Relaxed point defects in GaSe (P63/mmc)

Each is one defect in a periodic cell, named by the atoms that it adds and removes. Nearby atoms may have rearranged, and its site needn't be the most stable one. Unless it was free, the lattice is the bulk crystal's, which may come from another functional.

One Se vacancy (Ga28Se27, charge -1, atomic moments summing to 0.6 μB), relaxed in r2SCAN+rVV10:
55
Lattice="7.5144 6.5076 0 -1.8786 9.7615 0 0 0 16.0277" pbc="T T T"
Se 3.754 10.846 1.647
Se 0.008 4.341 1.656
Se 3.759 4.338 1.651
Se 1.886 7.583 1.664
Se 5.635 7.587 1.66
Se 0.016 10.844 1.655
Se 5.644 14.094 1.656
Ga 1.894 3.252 2.818
Ga 0.014 6.502 2.829
Ga 3.773 6.501 2.829
Ga -1.859 9.76 2.807
Ga 1.893 9.753 2.824
Ga 5.645 9.764 2.806
Ga 3.766 13.014 2.814
Ga -1.856 9.76 5.239
Ga 5.646 9.767 5.239
Ga 1.896 3.256 5.255
Ga 0.015 6.504 5.265
Ga 3.779 6.503 5.264
Ga 1.889 9.755 5.262
Ga 3.766 13.016 5.252
Se 0.002 4.326 6.417
Se 3.765 4.339 6.425
Se 1.89 7.586 6.424
Se 5.66 7.601 6.404
Se -0.001 10.85 6.418
Se 3.76 10.845 6.412
Se 5.64 14.103 6.408
Se 0.058 8.71 9.62
Se 5.603 11.95 9.626
Se 1.789 5.255 9.679
Se 5.782 5.586 9.677
Se 3.903 8.646 9.667
Se 1.76 12.026 9.715
Ga 3.725 6.439 10.743
Ga -0.02 6.518 10.743
Ga 5.997 9.719 10.747
Ga 1.98 9.8 10.719
Ga 0.213 0.329 10.785
Ga 1.271 2.874 10.751
Ga 3.75 13.108 10.752
Ga 1.723 3.184 13.162
Ga -0.039 6.519 13.179
Ga 3.713 6.477 13.179
Ga 7.505 6.548 13.234
Ga 5.647 9.725 13.219
Ga 1.88 9.755 13.157
Ga 3.74 13.04 13.18
Se 1.835 5.382 14.32
Se 1.841 11.944 14.287
Se 5.611 5.428 14.37
Se 3.727 8.65 14.352
Se 0.016 8.679 14.361
Se 5.61 11.941 14.36
Se -0.055 2.143 14.537

One interstitial Ga atom (Ga29Se28, charge +3), relaxed in r2SCAN+rVV10:
57
Lattice="7.5144 6.5076 0 -1.8786 9.7615 0 0 0 16.0277" pbc="T T T"
Ga 7.51 6.51 -0.001
Se 3.727 4.311 1.676
Se -0.015 4.363 1.67
Se 1.908 7.592 1.662
Se 3.751 10.85 1.663
Se 5.71 7.553 1.825
Se -0.09 10.789 1.832
Se 5.616 14.189 1.818
Ga 1.841 3.299 2.865
Ga 0.064 6.516 2.855
Ga 3.735 6.451 2.862
Ga 1.938 9.719 2.873
Ga 5.64 9.832 2.867
Ga 3.697 12.983 2.867
Ga 5.63 16.261 3.174
Ga 1.871 3.232 5.308
Ga -0.001 6.527 5.298
Ga 3.77 6.517 5.305
Ga 1.881 9.753 5.321
Ga 5.639 9.751 5.31
Ga 3.777 13.02 5.313
Ga -1.876 9.759 5.56
Se -0.004 4.348 6.418
Se 3.749 4.335 6.412
Se 1.875 7.579 6.444
Se 3.756 10.848 6.438
Se 5.582 7.622 6.52
Se 0.05 10.87 6.524
Se 5.638 14.041 6.525
Se -0.007 2.229 9.501
Se 5.58 5.399 9.503
Se 0.047 8.648 9.507
Se 1.873 5.42 9.586
Se 3.755 8.69 9.585
Se 1.88 11.935 9.614
Se 5.635 11.924 9.609
Ga 7.505 6.511 10.467
Ga 1.853 3.25 10.713
Ga -0.007 6.518 10.717
Ga 3.748 6.516 10.705
Ga 5.632 9.744 10.728
Ga 1.859 9.754 10.722
Ga 3.758 13.038 10.72
Ga 7.511 6.518 12.852
Ga 1.933 3.287 13.16
Ga -0.01 6.439 13.16
Ga 3.695 6.553 13.153
Ga 1.898 9.819 13.165
Ga 5.567 9.752 13.171
Ga 3.791 12.97 13.163
Se 0.014 2.08 14.209
Se 5.72 5.481 14.196
Se -0.08 8.719 14.2
Se 1.882 5.422 14.362
Se 3.724 8.678 14.367
Se 5.646 11.905 14.357
Se 1.903 11.959 14.35
